Relaxed structures from a DFT study of an O vacancy near the interface of Al2O3 on GaN(0001)

They can include metastable forms and reference structures, such as a clean host or a free molecule. Learned potentials proposed many of the starting structures, and made any amorphous part.

A reaction's end (Al52Ga75H6N75O78), relaxed in HSE06:
286
Lattice="11.4785 0 0 -0.4415 11.47 0 -0.3313 -0.3754 23.6772" pbc="T T T"
N 7.857 5.497 0.046
N 0.792 10.083 0.032
N 8.739 2.454 0.112
N 2.525 4.006 0.075
N 10.948 4.787 0.135
N 6.535 0.172 0.23
N 0.333 1.689 0.192
N 4.744 6.266 0.164
N 6.958 8.554 0.153
N 3.897 9.36 0.185
N 1.68 7.062 0.257
N 10.039 7.831 0.299
N 9.153 10.885 0.288
Ga 5.154 1.482 0.67
Ga 2.156 2.196 0.698
Ga 7.353 3.736 0.673
Ga 4.308 4.472 0.749
Ga 2.541 10.626 0.74
Ga 8.297 0.73 0.849
Ga 10.472 3.009 0.773
Ga 1.223 5.243 0.802
Ga 9.571 6.004 0.81
Ga 6.549 6.75 0.772
Ga 3.477 7.57 0.82
Ga 0.338 8.357 0.836
Ga 5.662 9.829 0.822
Ga 10.967 11.338 0.794
Ga 8.679 9.082 0.889
N 5.182 1.454 2.659
N 2.111 2.215 2.667
N 10.499 2.984 2.721
N 7.392 3.739 2.673
N 4.304 4.502 2.71
N 1.226 5.273 2.742
N 6.525 6.796 2.73
N 2.538 10.633 2.704
N 10.953 11.386 2.735
N 8.284 0.703 2.773
N 9.609 6.025 2.757
N 3.435 7.571 2.755
N 0.351 8.34 2.769
N 8.719 9.099 2.808
N 5.644 9.864 2.757
Ga 3.429 0.949 3.336
Ga 5.636 3.228 3.331
Ga 6.504 0.196 3.361
Ga 0.353 1.712 3.354
Ga 8.724 2.497 3.367
Ga 2.547 3.989 3.36
Ga 10.941 4.761 3.387
Ga 7.836 5.51 3.361
Ga 4.759 6.283 3.362
Ga 1.671 7.054 3.395
Ga 10.056 7.813 3.391
Ga 6.951 8.578 3.402
Ga 3.866 9.366 3.367
Ga 0.794 10.123 3.398
Ga 9.176 10.896 3.388
N 6.514 0.199 5.309
N 3.421 0.96 5.293
N 0.348 1.72 5.309
N 8.738 2.491 5.321
N 5.638 3.245 5.291
N 2.539 4.006 5.317
N 10.944 4.77 5.337
N 7.846 5.535 5.311
N 4.756 6.306 5.315
N 1.663 7.059 5.342
N 10.061 7.824 5.34
N 6.961 8.603 5.342
N 3.864 9.37 5.316
N 0.782 10.126 5.34
N 9.18 10.901 5.332
Ga 8.285 0.702 5.949
Ga 5.184 1.468 5.941
Ga 7.402 3.757 5.947
Ga 4.309 4.519 5.936
Ga 11.385 -0.057 5.971
Ga 2.104 2.227 5.972
Ga 10.507 2.988 5.976
Ga 1.224 5.28 5.993
Ga 9.61 6.038 5.964
Ga 6.527 6.812 5.952
Ga 3.429 7.584 5.957
Ga 0.345 8.339 5.984
Ga 8.741 9.113 5.959
Ga 5.631 9.886 5.952
Ga 2.548 10.651 5.958
N -0.084 -0.049 7.918
N 8.29 0.699 7.899
N 5.176 1.477 7.885
N 2.099 2.241 7.932
N 10.516 2.993 7.936
N 7.408 3.766 7.893
N 4.305 4.538 7.883
N 9.608 6.039 7.914
N 6.539 6.837 7.896
N 3.423 7.596 7.909
N 0.349 8.344 7.937
N 8.757 9.123 7.905
N 5.628 9.902 7.898
N 2.545 10.663 7.899
N 1.218 5.29 7.964
Ga 6.511 0.225 8.536
Ga 8.735 2.483 8.525
Ga 5.632 3.259 8.498
Ga 4.768 6.326 8.502
Ga 6.976 8.642 8.508
Ga 3.859 9.389 8.536
Ga 3.422 0.966 8.569
Ga 0.349 1.713 8.609
Ga 2.562 4.016 8.575
Ga 10.916 4.782 8.598
Ga 7.841 5.551 8.554
Ga 1.673 7.079 8.591
Ga 10.054 7.817 8.553
Ga 0.792 10.141 8.557
Ga 9.192 10.911 8.554
N 5.632 3.276 10.422
N 4.786 6.35 10.43
N 6.992 8.7 10.441
N 6.494 0.269 10.479
N 3.401 0.973 10.521
N 8.738 2.489 10.458
N 2.591 4.029 10.549
N 7.814 5.555 10.516
N 10.047 7.789 10.494
N 3.848 9.406 10.479
N 0.805 10.134 10.493
N 9.219 10.925 10.503
N 0.349 1.705 10.597
N 10.894 4.785 10.582
N 1.683 7.075 10.583
Ga 7.388 3.742 11.049
Ga 8.28 0.706 11.149
Ga 5.158 1.535 11.141
Ga 10.465 2.967 11.131
Ga 4.389 4.578 11.075
Ga 1.221 5.275 11.133
Ga 6.527 6.905 11.075
Ga 3.484 7.619 11.105
Ga 0.32 8.366 11.139
Ga 8.78 9.148 11.071
Ga 5.631 9.951 11.05
Ga -0.066 -0.112 11.237
Ga 2.124 2.251 11.211
Ga 9.542 6.054 11.249
Ga 2.535 10.662 11.18
H 8.324 0.662 12.69
H 0.175 8.516 12.705
O 6.659 7.438 12.835
O 4.847 1.852 12.933
O 7.308 3.339 12.863
O 4.837 4.73 12.925
O 3.951 7.509 12.89
O 9.125 9.028 12.922
O 5.354 10.028 12.87
O 1.119 4.984 12.961
O 1.823 2.382 13.078
O 10.363 2.94 13.065
O 9.068 6.155 13.107
O -0.278 10.946 13.076
O 2.558 10.867 13.07
Al 5.612 3.235 13.75
Al 8.221 7.714 13.679
Al 0.461 3.503 13.81
Al 5.348 8.424 13.807
Al 8.699 2.867 13.872
Al 4.188 6.07 13.889
Al 4.174 10.928 13.914
Al 10.554 9.489 14.005
H 0.602 7.536 14.12
Al 1.595 -0.208 14.277
Al 1.006 6.084 14.401
Al 2.823 2.405 14.571
O 8.638 1.317 14.767
O 2.732 5.923 14.847
O -0.378 4.961 14.851
Al 9.332 5.691 14.87
O 7.008 8.669 14.86
O 5.523 0.461 15.044
O 4.169 3.478 15.026
O 5.188 6.913 15.033
O 4.262 9.442 14.959
O 9.567 7.563 15.092
O 3.024 0.739 15.225
O 0.399 0.826 15.218
O 6.65 2.948 15.242
O 8.893 4.003 15.161
O 0.67 9.724 15.155
O 9.446 10.293 15.241
Al 10.131 0.555 15.403
O 1.365 3.131 15.403
Al 7.011 1.169 15.618
O 7.55 5.936 15.762
Al 7.968 9.672 15.962
Al 6.549 7.351 16.131
Al 7.452 4.203 16.312
Al 4.49 0.821 16.517
O 0.874 6.296 16.518
Al 2.584 6.425 16.523
Al -0.175 4.943 16.633
Al 4.072 9.147 16.641
O 7.263 11.113 16.586
Al 0.627 1.959 16.687
Al 4.368 3.888 16.752
O 2.576 8.183 16.783
Al 0.987 9.118 16.794
O 10.31 1.448 16.888
O 9.806 5.814 17.015
Al 9.599 7.578 16.953
O 7.987 8.309 17.101
O 6.133 1.43 17.234
O 3.794 2.322 17.325
O 5.32 8.037 17.349
O 5.927 4.466 17.4
O 10.82 8.791 17.394
O 3.285 5.151 17.496
O 3.972 10.729 17.463
O 0.002 3.51 17.584
O 8.528 3.818 17.786
Al 7.136 0.368 18.105
Al 9.55 2.446 18.087
O 1.502 1.367 18.151
O 1.546 9.831 18.419
Al 9.065 5.358 18.717
O 8.483 1.174 18.8
Al 3.295 2.3 19.018
O 9.689 7.226 19.037
Al 5.068 7.671 19.071
Al 10.263 9.242 19.078
Al 1.522 -0.063 19.199
Al 5.887 4.63 19.221
O 8.684 10.094 19.349
O 5.901 10.775 19.259
O -0.64 10.971 19.271
Al 0.299 3.444 19.443
O 2.123 3.649 19.407
Al 2.931 5.293 19.39
O 1.64 6.622 19.371
O 3.727 8.794 19.405
Al 4.086 10.629 19.361
O 10.697 4.946 19.492
O 4.651 6.012 19.456
O 3.393 0.574 19.612
O 10.558 2.163 19.551
Al 1.924 8.431 19.616
Al 9.862 0.456 19.687
O 4.796 3.27 19.696
O 7.534 5.195 19.718
Al -0.216 6.657 19.844
O 6.49 8.089 19.943
Al 7.116 9.673 19.87
O 0.113 8.491 20.074
O 1.572 -0.312 21.12
O 0.522 3.614 21.343
O 3.028 5.146 21.305
O 3.966 10.596 21.323
O 9.318 0.605 21.419
O 6.731 2.086 21.353
O 2.032 8.616 21.449
O 3.394 2.269 21.546
O 5.801 4.765 21.539
Al 5.239 2.934 21.573
O 8.956 3.85 21.596
O 10.783 6.318 21.581
O 7.246 9.744 21.637
Al 3.155 0.436 21.668
Al 7.597 5.122 21.664
O 8.013 6.912 21.735
O 4.825 7.64 21.746
O 10.028 9.247 21.749
Al 0.471 9.567 21.758
Al 8.347 2.12 21.902
Al 2.232 3.636 21.861
Al 10.596 4.518 21.933
Al 6.626 8.063 21.896
Al 4.474 5.894 21.977
Al 3.647 8.985 22.01
Al 8.766 10.459 22.15
Al 9.617 7.52 22.154
H 6.24 -0.234 22.889
H -0.024 1.297 22.851
H 1.345 6.715 22.917
N 3.087 0.508 23.645
N 5.254 2.864 23.651
